Relaxed structures: Hg0.6875Cd0.3125S/Hg0.0625Cd0.9375S on ZnSe0.5625Te0.4375(001)

Each layer is strained to the substrate's lattice, and an alloy is one quasirandom cell.

Bulk Hg0.6875Cd0.3125S, strained in its (001) plane (5 Cd, 11 Hg and 16 S atoms), relaxed in r2SCAN+rVV10:
32
Lattice="8.2576 0 0 0 8.2576 0 0 0 11.9622" pbc="T T T"
Hg -0.001 4.133 0.734
Hg 4.131 4.134 0.733
Cd 4.128 8.255 0.741
Hg 8.255 8.254 0.736
S 2.074 0 2.227
S 6.18 0 2.23
S 2.065 4.129 2.235
S 6.194 4.13 2.239
Hg 2.068 2.062 3.738
Hg 6.189 2.062 3.74
Hg 2.068 6.196 3.737
Hg 6.189 6.196 3.738
S 0 2.064 5.239
S 4.129 6.18 5.249
S 8.257 6.194 5.235
S 4.128 2.073 5.252
Cd 4.132 4.127 6.737
Hg 8.253 4.13 6.745
Hg 4.133 8.255 6.74
Hg 8.254 8.256 6.741
S 2.081 4.143 8.227
S 6.175 4.13 8.24
S 2.064 8.243 8.239
S 6.194 0 8.253
Hg 2.073 2.067 9.719
Cd 6.19 2.07 9.714
Cd 2.069 6.188 9.724
Cd 6.188 6.189 9.719
S 4.146 2.05 11.215
S 8.247 2.066 11.196
S 4.129 6.211 11.201
S 8.257 6.192 11.184

Bulk Hg0.0625Cd0.9375S, strained in its (001) plane (Hg0.0625Cd0.9375S), relaxed in r2SCAN+rVV10:
{"group": "P-4m2", "cell": {"a": 8.258, "c": 11.822}, "sites": [["Cd", "1a", 0, 0, 0], ["Cd", "1c", 0.5, 0.5, 0.5], ["Cd", "1d", 0, 0, 0.5], ["Cd", "2g", 0, 0.5, 0.5], ["Cd", "2g", 0, 0.5, 0.9996], ["Cd", "8l", 0.2495, 0.25, 0.7497], ["Hg", "1b", 0.5, 0.5, 0], ["S", "4j", 0, 0.2499, 0.875], ["S", "4j", 0, 0.2499, 0.3752], ["S", "4k", 0.248, 0.5, 0.1262], ["S", "4k", 0.25, 0.5, 0.6249]]}

A superlattice of the two layers (28 Cd, 20 Hg and 48 S atoms), relaxed in r2SCAN:
96
Lattice="8.2576 0 0 0 8.2576 0 0 0 35.677" pbc="T T T"
Hg 0 4.129 0.741
Hg 4.129 4.13 0.737
Hg 8.257 8.256 0.745
Cd 4.128 0 0.753
S 2.074 0 2.239
S 6.182 0 2.238
S 2.065 4.127 2.246
S 6.193 4.126 2.244
Hg 2.067 2.061 3.748
Hg 6.19 2.061 3.747
Hg 2.067 6.194 3.745
Hg 6.19 6.195 3.742
S 8.257 2.064 5.248
S 8.256 6.193 5.242
S 4.129 2.071 5.258
S 4.13 6.179 5.254
Cd 4.132 4.125 6.74
Hg 4.134 8.252 6.744
Hg 8.254 8.256 6.747
Hg 8.253 4.13 6.752
S 2.081 4.143 8.231
S 6.174 4.13 8.244
S 2.065 8.242 8.244
S 6.194 0 8.259
Hg 2.075 2.068 9.723
Cd 6.192 2.071 9.717
Cd 2.069 6.187 9.73
Cd 6.188 6.189 9.723
S 4.148 2.05 11.218
S 8.248 2.067 11.2
S 4.129 6.213 11.204
S 8.256 6.192 11.188
Hg 0 4.133 12.7
Hg 4.131 4.136 12.694
Cd 4.127 8.255 12.707
Hg 8.254 8.255 12.701
S 2.073 0 14.19
S 6.18 0 14.194
S 2.066 4.131 14.198
S 6.193 4.132 14.204
Hg 2.068 2.062 15.698
Hg 6.189 2.062 15.701
Hg 2.068 6.197 15.7
Hg 6.189 6.198 15.705
S 0 2.076 17.2
S 4.127 2.064 17.214
S 0.001 6.183 17.202
S 4.127 6.194 17.216
Hg 0 0.001 18.69
Cd 4.128 0.001 18.68
Cd 0 4.129 18.688
Cd 4.128 4.129 18.685
S 2.082 0 20.179
S 6.175 0 20.177
S 2.064 4.129 20.161
S 6.193 4.129 20.161
Cd 2.064 2.069 21.642
Cd 6.193 2.069 21.641
Cd 2.064 6.189 21.642
Cd 6.193 6.189 21.641
S 0 2.065 23.116
S 4.129 2.066 23.118
S 0 6.193 23.116
S 4.129 6.192 23.117
Cd 0 0 24.591
Cd 4.129 0 24.59
Cd 0 4.129 24.592
Cd 4.129 4.129 24.592
S 2.064 0 26.067
S 6.193 0 26.067
S 2.065 4.129 26.066
S 6.192 4.129 26.066
Cd 2.068 2.064 27.54
Cd 6.189 2.064 27.54
Cd 2.068 6.193 27.54
Cd 6.189 6.193 27.54
S 0 2.082 29.008
S 4.129 2.066 29.019
S 0 6.175 29.009
S 4.129 6.192 29.02
Hg 0 0 30.495
Cd 4.129 0 30.488
Cd 0 4.129 30.508
Cd 4.129 4.129 30.496
S 2.081 0 31.985
S 6.176 0 31.985
S 2.067 4.128 31.976
S 6.19 4.128 31.977
Cd 2.069 2.067 33.454
Cd 6.188 2.067 33.454
Cd 2.069 6.19 33.452
Cd 6.188 6.19 33.452
S 4.128 2.046 34.932
S 0 2.064 34.915
S 0 6.193 34.914
S 4.128 6.212 34.931
